Relaxed structures from a DFT study of Ni on Ga's site at the threading screw (c-type) dislocation in GaN (P63mc)

They can include metastable forms and reference structures, such as a clean host or a free molecule. Learned potentials proposed many of the starting structures, and made any amorphous part.

The defect in the dipole's cell (Ga335N336Ni, net moment 1 μB), relaxed in r2SCAN:
672
Lattice="17.5781 -19.2567 2.5678 20.6375 19.2567 -2.5087 0 0 10.3674" pbc="T T T"
N 15.368 13.302 -1.352
N 16.961 10.537 -1.321
N 23.311 10.559 -1.307
N 24.891 13.328 -1.291
N 20.135 10.552 -1.236
N 18.535 13.315 -1.165
N 21.714 13.324 -1.151
N 23.284 16.093 -0.981
Ga 13.752 8.694 -0.902
Ga 26.524 8.724 -0.905
N 20.103 16.085 -0.925
Ga 15.342 11.452 -0.774
Ga 15.35 5.946 -0.655
Ga 24.936 5.972 -0.706
Ga 16.943 8.702 -0.674
Ga 23.334 8.721 -0.678
Ga 24.924 11.474 -0.737
Ga 20.139 8.714 -0.598
Ga 18.533 11.46 -0.603
Ga 21.729 11.468 -0.593
Ga 18.549 5.96 -0.513
Ga 21.745 5.969 -0.528
Ga 16.925 14.209 -0.537
Ga 23.316 14.221 -0.504
Ga 23.354 3.226 -0.378
Ga 20.119 14.213 -0.442
Ga 16.965 3.209 -0.333
Ga 20.162 3.218 -0.294
N 4.245 3.238 -0.244
Ga 18.503 16.958 -0.209
Ga 21.694 16.964 -0.21
Ga 12.202 0.46 0.018
Ga 15.395 0.465 -0.014
Ga 18.588 0.467 -0.008
Ga 21.779 0.475 -0.013
N 32.818 3.243 0.009
N 7.494 3.227 0.064
N 9.264 0.386 0.236
Ga 2.627 2.287 0.24
Ga 23.398 -2.269 0.366
Ga 5.825 2.285 0.359
Ga 34.449 2.275 0.402
N 28.259 -3.219 0.542
Ga 13.829 -2.283 0.477
N 9.053 5.948 0.509
N 31.229 5.974 0.456
Ga 26.587 -2.278 0.616
N 29.584 3.231 0.595
Ga 31.269 2.282 0.68
N 10.621 8.704 0.708
N 29.654 8.735 0.719
N 29.789 -5.969 0.846
Ga 24.984 -5.026 0.787
N 8.947 -3.145 0.773
N 10.742 3.211 0.811
Ga 32.873 5.031 0.844
N 7.427 -5.925 0.914
Ga 12.244 -5.023 0.902
Ga 10.634 -2.244 0.935
Ga 9.052 2.384 0.875
Ga 7.394 5.029 0.878
N 28.062 5.973 0.898
N 12.225 5.943 0.978
Ga 10.649 -7.77 1.132
Ga 26.566 -7.791 1.095
N 13.794 8.699 1.054
N 26.483 8.734 1.051
Ga 28.146 -5.023 1.228
N 31.358 -3.183 1.238
N 24.906 5.956 1.248
Ga 8.987 7.776 1.158
N 15.382 11.455 1.181
N 24.895 11.497 1.219
N 5.809 -3.163 1.317
N 26.504 3.177 1.27
Ga 29.71 5.032 1.285
N 15.377 5.92 1.302
N 16.963 8.692 1.281
N 23.314 8.721 1.276
Ga 9.061 -4.984 1.357
N 13.807 3.136 1.438
Ga 10.585 5.021 1.396
N 18.557 5.933 1.442
N 21.737 5.945 1.427
N 20.139 8.707 1.356
N 18.548 11.466 1.351
N 21.721 11.48 1.361
N 16.965 14.228 1.418
Ga 7.476 -7.771 1.489
Ga 29.738 -7.801 1.472
Ga 12.165 7.784 1.548
Ga 28.113 7.806 1.523
N 20.129 14.236 1.512
N 23.302 14.252 1.452
N 34.502 -3.17 1.564
Ga 29.728 -2.227 1.642
N 29.649 -0.247 1.581
N 28.279 0.362 1.571
N 16.982 3.164 1.625
N 23.35 3.176 1.579
Ga 31.317 -5.048 1.735
N 7.161 -0.37 1.666
Ga 28.153 2.309 1.746
N 20.166 3.176 1.662
Ga 13.754 10.536 1.67
Ga 26.52 10.567 1.705
N 18.536 16.992 1.746
N 21.704 17 1.745
Ga 5.872 -5.031 1.783
N 4.158 -0.391 1.813
Ga 26.534 5.053 1.773
Ga 15.348 7.781 1.848
Ga 24.932 7.809 1.828
Ga 7.393 -2.252 1.889
N 1.012 -0.41 1.869
N 32.849 -0.389 1.92
N 36.047 -0.411 1.95
N 15.423 0.393 1.943
N 18.603 0.415 1.948
N 21.797 0.419 1.944
N 25.01 0.402 1.887
Ga 13.756 5.026 1.871
Ga 16.944 10.532 1.909
Ga 23.331 10.559 1.922
Ga 15.352 13.271 1.879
Ga 24.924 13.319 1.936
N 12.256 0.29 1.974
Ga 18.545 7.791 1.998
Ga 21.741 7.802 1.991
Ga 20.137 10.546 1.994
Ga 12.234 2.219 2.054
Ga 16.956 5.04 2.094
Ga 20.153 5.048 2.149
Ga 23.347 5.053 2.056
Ga 18.534 13.288 2.064
Ga 21.727 13.302 2.078
Ga 4.242 -2.28 2.193
N 20.217 -2.328 2.249
Ga 32.89 -2.296 2.214
N 2.614 2.35 2.197
Ga 24.963 2.305 2.227
Ga 23.315 16.057 2.245
N 15.393 -16.028 2.317
N 18.605 -16.025 2.26
N 17.023 -2.337 2.27
N 23.423 -2.328 2.324
Ga 8.805 0.343 2.312
Ga 15.389 2.286 2.313
N 5.802 2.379 2.308
Ga 20.119 16.041 2.302
N 13.841 -2.361 2.429
Ga 18.575 2.297 2.384
Ga 21.767 2.304 2.368
N 34.427 2.337 2.362
N 16.999 -13.29 2.505
N 20.21 -13.287 2.515
N 18.618 -5.072 2.478
N 21.817 -5.066 2.528
N 13.792 -13.283 2.649
N 18.608 -10.55 2.606
N 17.012 -7.813 2.626
N 20.215 -7.809 2.615
N 15.421 -5.08 2.578
N 26.653 -2.359 2.586
Ga 2.593 0.46 2.599
Ga 5.713 0.473 2.589
N 23.425 -13.291 2.697
N 15.403 -10.551 2.68
N 21.816 -10.548 2.687
N 25.016 -5.055 2.742
Ga 13.852 -0.459 2.748
Ga 17.016 -0.454 2.691
Ga 26.59 -0.455 2.674
Ga 20.199 -0.447 2.685
Ga 23.394 -0.436 2.694
Ga 34.453 0.439 2.721
Ga 31.265 0.488 2.691
Ga 37.641 0.451 2.685
N 31.2 2.405 2.654
Ga 17.008 -16.974 2.815
N 13.813 -7.814 2.788
N 23.417 -7.803 2.759
N 8.965 2.27 2.831
N 7.422 5.058 2.832
N 32.841 5.071 2.8
N 25.019 -10.55 2.924
N 12.199 -10.534 2.9
N 12.232 -5.09 2.854
N 10.68 -2.421 2.895
Ga 18.622 -3.202 2.968
Ga 21.81 -3.191 3.001
Ga 4.198 3.21 2.982
Ga 15.413 -14.226 3.128
Ga 18.604 -14.223 3.065
N 10.608 -7.769 3.089
N 26.609 -7.79 3.052
Ga 15.448 -3.21 3.06
Ga 10.72 -0.535 3.105
N 9.032 7.764 3.116
Ga 21.792 -14.222 3.152
Ga 17.014 -11.472 3.236
Ga 20.201 -11.468 3.242
Ga 17.03 -5.961 3.198
Ga 20.212 -5.953 3.177
N 28.218 -5.032 3.187
Ga 25.006 -3.172 3.179
Ga 32.851 3.186 3.237
N 29.635 5.042 3.246
Ga 15.43 -8.72 3.336
Ga 18.614 -8.714 3.254
Ga 21.799 -8.709 3.324
Ga 23.395 -5.945 3.311
N 9.008 -4.99 3.319
Ga 7.376 3.177 3.276
Ga 13.827 -11.467 3.381
Ga 23.386 -11.469 3.407
N 7.43 -7.752 3.446
N 29.785 -7.794 3.43
Ga 13.854 -5.973 3.377
Ga 12.304 -3.24 3.359
N 10.629 4.97 3.358
Ga 24.979 -8.71 3.546
N 12.205 7.751 3.506
N 28.068 7.801 3.48
Ga 12.238 -8.703 3.561
Ga 26.568 -5.94 3.624
N 29.925 -2.29 3.611
N 13.787 10.529 3.626
Ga 10.649 -11.463 3.666
Ga 10.654 -5.932 3.72
N 31.395 -5.053 3.69
N 5.84 -4.98 3.741
N 27.937 2.324 3.683
N 26.456 5.06 3.729
Ga 8.98 5.922 3.733
Ga 31.289 5.948 3.683
N 26.485 10.567 3.662
Ga 28.23 -3.195 3.755
N 7.425 -2.172 3.848
Ga 29.655 3.208 3.831
N 13.799 4.985 3.829
N 15.377 7.764 3.804
N 24.893 7.808 3.783
N 15.363 13.309 3.833
Ga 9.062 -8.693 3.89
Ga 28.15 -8.715 3.887
N 21.724 7.795 3.945
Ga 10.572 8.696 3.935
Ga 29.702 8.722 3.946
N 16.958 10.54 3.863
N 20.132 10.555 3.948
N 23.308 10.565 3.877
N 24.89 13.331 3.893
Ga 9.077 -3.165 3.978
N 12.245 2.177 3.999
Ga 10.568 3.136 4.003
N 16.971 5.011 4.049
N 23.308 5.037 4.011
N 18.551 7.781 3.952
N 18.532 13.319 4.02
N 21.712 13.327 4.033
Ga 29.744 -5.967 4.077
Ga 7.475 -5.929 4.141
N 4.248 -2.234 4.149
N 20.143 5.026 4.103
Ga 28.11 5.974 4.125
N 32.975 -2.266 4.169
N 24.879 2.278 4.182
Ga 12.156 5.929 4.205
N 23.282 16.095 4.203
N 15.389 2.246 4.267
N 18.566 2.263 4.339
N 21.734 2.272 4.323
Ga 13.75 8.697 4.281
Ga 26.521 8.729 4.279
N 20.099 16.088 4.26
Ga 15.339 11.457 4.41
Ga 24.922 11.477 4.447
Ga 31.356 -3.266 4.465
Ga 5.891 -3.176 4.541
N 5.845 0.533 4.522
Ga 26.495 3.279 4.514
Ga 15.348 5.948 4.529
Ga 24.92 5.993 4.48
Ga 16.94 8.705 4.51
Ga 23.328 8.729 4.507
N 16.985 -0.491 4.646
N 20.169 -0.484 4.64
N 23.326 -0.481 4.649
N 26.412 -0.479 4.627
N 2.639 0.5 4.552
N 31.423 0.487 4.648
N 37.67 0.49 4.64
Ga 20.135 8.718 4.586
Ga 18.53 11.463 4.582
Ga 21.726 11.472 4.591
Ga 16.921 14.214 4.649
Ga 29.867 -0.601 4.674
N 13.782 -0.508 4.705
N 34.51 0.484 4.678
Ga 27.973 0.605 4.691
Ga 13.748 3.198 4.66
Ga 18.545 5.963 4.671
Ga 21.737 5.976 4.656
Ga 20.117 14.215 4.743
Ga 23.314 14.223 4.681
N 16.996 -16.919 4.772
Ga 34.513 -3.23 4.791
Ga 23.333 3.238 4.805
N 18.605 -3.228 4.924
Ga 7.504 -0.403 4.904
N 4.246 3.238 4.94
Ga 16.96 3.211 4.851
Ga 20.152 3.222 4.89
N 18.601 -14.177 5.019
N 15.397 -3.232 5.017
N 21.811 -3.225 4.958
Ga 4.253 -0.45 5.046
Ga 18.497 16.96 4.977
Ga 21.691 16.965 4.975
N 15.399 -14.184 5.083
N 21.8 -14.168 5.106
N 20.216 -5.966 5.132
N 25.02 -3.221 5.136
Ga 1.052 -0.462 5.098
Ga 32.932 -0.502 5.147
N 10.466 -0.406 5.088
Ga 24.898 0.508 5.124
N 17.004 -11.445 5.19
N 20.208 -11.44 5.195
N 18.611 -8.705 5.208
N 17.008 -5.968 5.152
Ga 36.09 -0.476 5.179
Ga 12.201 0.461 5.202
Ga 15.391 0.466 5.17
Ga 18.578 0.469 5.176
Ga 21.751 0.48 5.173
N 7.495 3.228 5.247
N 32.821 3.218 5.195
N 13.802 -11.445 5.337
N 15.405 -8.706 5.291
N 21.817 -8.706 5.278
N 13.798 -5.962 5.334
N 23.423 -5.966 5.267
N 12.169 -3.204 5.323
N 23.412 -11.451 5.362
N 9.264 0.387 5.419
Ga 2.629 2.287 5.424
Ga 15.404 -16.063 5.542
Ga 18.594 -16.053 5.487
N 12.199 -8.699 5.518
N 25.018 -8.72 5.502
Ga 17.012 -2.284 5.499
Ga 20.201 -2.28 5.476
Ga 23.386 -2.266 5.547
Ga 5.826 2.285 5.542
N 10.607 -11.458 5.623
N 26.62 -5.961 5.582
Ga 34.462 2.265 5.585
N 31.23 5.961 5.641
Ga 17.007 -13.305 5.734
Ga 20.191 -13.298 5.743
N 10.59 -5.932 5.679
Ga 18.613 -5.036 5.708
N 28.254 -3.186 5.706
Ga 13.828 -2.283 5.66
N 9.054 5.948 5.692
Ga 18.606 -10.547 5.836
N 9.019 -8.696 5.846
N 28.197 -8.73 5.845
Ga 20.205 -7.789 5.845
Ga 15.428 -5.038 5.808
Ga 21.8 -5.031 5.757
Ga 26.566 -2.252 5.78
Ga 31.289 2.217 5.847
N 29.603 3.179 5.78
Ga 13.825 -13.306 5.878
Ga 23.376 -13.304 5.922
Ga 15.421 -10.549 5.91
Ga 21.793 -10.545 5.916
Ga 17.019 -7.793 5.856
N 10.621 8.704 5.892
N 29.656 8.73 5.903
Ga 13.833 -7.791 6.019
Ga 23.391 -7.789 5.987
N 29.782 -5.958 6.031
Ga 24.979 -5.021 5.971
N 8.947 -3.144 5.957
N 10.742 3.212 5.995
Ga 32.871 5.014 6.028
Ga 12.237 -10.544 6.127
N 7.427 -5.923 6.098
Ga 12.244 -5.022 6.086
Ga 10.634 -2.243 6.119
Ga 9.052 2.384 6.059
Ga 7.394 5.029 6.062
N 28.071 5.957 6.08
Ga 24.979 -10.556 6.151
N 12.225 5.944 6.162
N 13.793 8.701 6.237
N 26.487 8.728 6.235
Ga 10.649 -7.769 6.316
Ga 26.566 -7.787 6.278
Ga 8.987 7.776 6.342
Ga 28.139 -5.004 6.402
N 31.336 -3.16 6.419
N 24.913 5.948 6.436
N 15.378 11.463 6.365
N 24.896 11.496 6.403
Ga 9.061 -4.983 6.542
N 5.808 -3.162 6.501
N 26.524 3.157 6.475
Ga 29.715 5.002 6.458
N 15.377 5.921 6.486
N 16.962 8.695 6.465
N 20.139 8.708 6.54
N 23.316 8.719 6.462
N 18.546 11.471 6.535
N 21.721 11.481 6.545
N 13.806 3.136 6.621
Ga 10.585 5.022 6.58
N 18.557 5.934 6.626
N 21.738 5.944 6.612
N 16.956 14.239 6.603
N 23.301 14.252 6.636
Ga 7.475 -7.769 6.673
Ga 29.734 -7.793 6.657
Ga 12.165 7.785 6.731
Ga 28.117 7.795 6.706
N 20.125 14.239 6.697
N 34.493 -3.164 6.75
N 29.587 -0.305 6.785
N 28.237 0.299 6.804
N 16.981 3.164 6.808
N 20.166 3.176 6.847
N 23.35 3.174 6.763
Ga 31.311 -5.035 6.916
Ga 29.688 -2.258 6.879
N 7.16 -0.369 6.85
Ga 28.167 2.241 6.925
Ga 13.752 10.539 6.853
Ga 26.521 10.563 6.889
N 18.524 16.996 6.931
N 21.699 17.001 6.929
Ga 5.872 -5.03 6.967
N 4.157 -0.39 6.997
Ga 26.545 5.041 6.96
Ga 15.348 7.783 7.032
Ga 24.935 7.804 7.013
Ga 7.392 -2.252 7.073
N 1.008 -0.409 7.054
N 32.797 -0.376 7.122
N 36.035 -0.41 7.138
N 15.421 0.393 7.127
N 18.601 0.416 7.133
N 21.793 0.419 7.132
N 25.003 0.395 7.088
Ga 13.756 5.026 7.055
Ga 16.941 10.536 7.092
Ga 23.331 10.558 7.106
Ga 15.343 13.283 7.061
Ga 24.923 13.318 7.12
N 12.256 0.29 7.158
Ga 12.234 2.219 7.238
Ga 23.349 5.051 7.241
Ga 18.545 7.792 7.182
Ga 21.741 7.802 7.176
Ga 20.135 10.548 7.178
Ga 18.528 13.294 7.248
Ga 16.956 5.04 7.278
Ga 20.153 5.048 7.334
Ga 21.725 13.303 7.262
N 18.607 -16.025 7.443
Ga 4.241 -2.28 7.377
N 20.213 -2.329 7.433
Ga 32.876 -2.286 7.401
N 2.614 2.35 7.38
Ga 24.964 2.298 7.411
Ga 23.312 16.058 7.429
N 15.398 -16.029 7.499
N 17.021 -2.338 7.454
N 23.412 -2.331 7.506
Ga 8.805 0.343 7.496
Ga 15.389 2.287 7.497
N 34.429 2.336 7.543
N 5.802 2.379 7.492
Ga 20.111 16.045 7.486
N 13.839 -2.361 7.612
Ga 18.575 2.298 7.569
Ga 21.768 2.303 7.554
N 16.999 -13.291 7.689
N 20.21 -13.287 7.698
N 18.615 -5.073 7.662
N 21.813 -5.067 7.712
N 13.789 -13.291 7.835
N 18.608 -10.551 7.79
N 17.011 -7.814 7.81
N 20.213 -7.81 7.799
N 15.42 -5.081 7.762
N 26.627 -2.37 7.755
Ga 26.615 -0.463 7.85
Ga 2.59 0.46 7.783
Ga 5.712 0.473 7.773
N 31.203 2.345 7.821
N 23.425 -13.291 7.88
N 15.402 -10.553 7.864
N 21.815 -10.549 7.87
N 23.414 -7.806 7.942
N 25.008 -5.06 7.926
Ga 13.851 -0.46 7.932
Ga 17.015 -0.454 7.875
Ga 20.198 -0.447 7.87
Ga 23.394 -0.439 7.88
Ga 34.424 0.439 7.901
Ga 37.633 0.451 7.87
Ga 17.012 -16.975 7.998
N 13.812 -7.816 7.972
N 12.232 -5.091 8.038
Ga 31.143 0.421 7.97
N 8.965 2.27 8.015
N 7.422 5.058 8.015
N 32.837 5.054 7.982
N 25.018 -10.552 8.107
N 12.198 -10.539 8.084
N 10.679 -2.421 8.079
Ga 18.604 -14.223 8.248
N 26.606 -7.795 8.234
Ga 15.447 -3.21 8.244
Ga 18.62 -3.202 8.152
Ga 21.805 -3.193 8.185
Ga 4.198 3.21 8.166
Ga 15.414 -14.228 8.312
Ga 21.792 -14.222 8.336
N 10.608 -7.771 8.273
Ga 10.719 -0.535 8.289
N 9.032 7.763 8.3
Ga 17.014 -11.473 8.42
Ga 20.2 -11.468 8.426
Ga 18.613 -8.715 8.438
Ga 17.028 -5.962 8.382
Ga 20.209 -5.954 8.361
N 28.204 -5.037 8.363
Ga 24.995 -3.176 8.359
Ga 32.842 3.163 8.413
N 29.64 5.025 8.419
Ga 15.429 -8.722 8.52
Ga 21.797 -8.711 8.508
Ga 23.39 -5.948 8.495
N 9.007 -4.991 8.503
Ga 12.303 -3.24 8.543
Ga 7.376 3.177 8.459
N 10.629 4.969 8.542
Ga 13.825 -11.473 8.565
Ga 23.385 -11.47 8.591
N 7.431 -7.754 8.63
N 29.783 -7.79 8.613
Ga 13.853 -5.975 8.561
Ga 12.237 -8.706 8.745
Ga 24.977 -8.713 8.729
N 12.206 7.749 8.69
N 28.071 7.79 8.663
Ga 10.649 -11.472 8.85
Ga 26.56 -5.947 8.806
N 29.84 -2.28 8.809
N 13.79 10.524 8.809
N 26.486 10.562 8.845
Ga 10.654 -5.934 8.903
N 5.839 -4.98 8.925
N 31.383 -5.034 8.87
N 28.018 2.208 8.902
N 26.481 5.019 8.914
Ga 8.98 5.921 8.916
Ga 31.29 5.942 8.864
Ga 28.184 -3.208 8.952
N 7.424 -2.172 9.032
Ga 29.685 3.197 9.007
N 13.801 4.984 9.013
N 15.379 7.762 8.988
N 24.901 7.792 8.968
Ga 9.062 -8.696 9.073
Ga 28.15 -8.715 9.071
N 18.555 7.778 9.135
N 21.728 7.789 9.129
Ga 10.573 8.693 9.119
Ga 29.703 8.718 9.13
Ga 9.077 -3.165 9.162
N 12.247 2.176 9.183
Ga 10.569 3.135 9.187
N 16.974 5.01 9.233
N 23.318 5.025 9.194
Ga 29.737 -5.962 9.257
Ga 7.474 -5.931 9.325
N 4.246 -2.234 9.333
N 20.149 5.022 9.287
Ga 28.119 5.963 9.31
N 32.946 -2.243 9.355
N 24.905 2.258 9.363
Ga 12.157 5.928 9.389
N 15.392 2.246 9.451
N 18.572 2.262 9.523
N 21.748 2.267 9.508
Ga 31.319 -3.243 9.649
Ga 5.89 -3.176 9.725
N 2.635 0.499 9.736
N 5.843 0.533 9.706
Ga 26.537 3.23 9.69
N 16.992 -0.49 9.83
N 20.186 -0.483 9.825
N 23.372 -0.484 9.835
N 26.533 -0.503 9.818
N 37.657 0.49 9.824
Ga 13.75 3.197 9.844
N 13.784 -0.508 9.889
Ga 28.115 0.529 9.95
N 34.478 0.495 9.856
N 31.321 0.584 9.935
N 16.995 -16.92 9.956
Ga 34.493 -3.215 9.974
Ni 30.02 -0.776 9.994
N 18.609 -3.226 10.108
N 21.818 -3.223 10.143
Ga 7.504 -0.404 10.088
N 18.6 -14.178 10.203
N 15.399 -3.231 10.201
Ga 4.25 -0.45 10.23
N 15.399 -14.186 10.267
N 21.8 -14.169 10.29
N 17.009 -5.968 10.336
N 20.217 -5.965 10.316
N 25.033 -3.223 10.323
Ga 1.044 -0.461 10.28
Ga 32.876 -0.461 10.324
N 10.467 -0.406 10.271
Ga 24.967 0.489 10.291
N 17.004 -11.445 10.374
N 20.208 -11.44 10.379
N 18.611 -8.705 10.391
Ga 36.067 -0.469 10.358
N 13.8 -11.45 10.52
N 23.411 -11.452 10.545
N 15.404 -8.707 10.475
N 21.817 -8.707 10.462
N 13.798 -5.962 10.518
N 23.425 -5.966 10.452
N 12.17 -3.205 10.507
Ga 15.402 -16.065 10.727
Ga 18.593 -16.053 10.671
N 12.199 -8.701 10.702
N 25.018 -8.722 10.686
Ga 17.015 -2.284 10.683
Ga 20.206 -2.28 10.66
N 10.608 -11.464 10.806
N 26.623 -5.97 10.765
Ga 17.005 -13.306 10.918
Ga 20.191 -13.298 10.927
N 10.591 -5.933 10.863
Ga 18.615 -5.036 10.892
Ga 21.803 -5.031 10.941
Ga 18.605 -10.547 11.019
N 9.019 -8.699 11.03
N 28.198 -8.734 11.028
Ga 17.018 -7.793 11.04
Ga 20.205 -7.789 11.029
Ga 15.429 -5.038 10.992
Ga 13.82 -13.313 11.06
Ga 23.376 -13.305 11.106
Ga 15.42 -10.552 11.093
Ga 21.792 -10.546 11.099
Ga 13.833 -7.792 11.202
Ga 23.391 -7.79 11.171
Ga 24.979 -10.558 11.335
Ga 12.237 -10.546 11.311
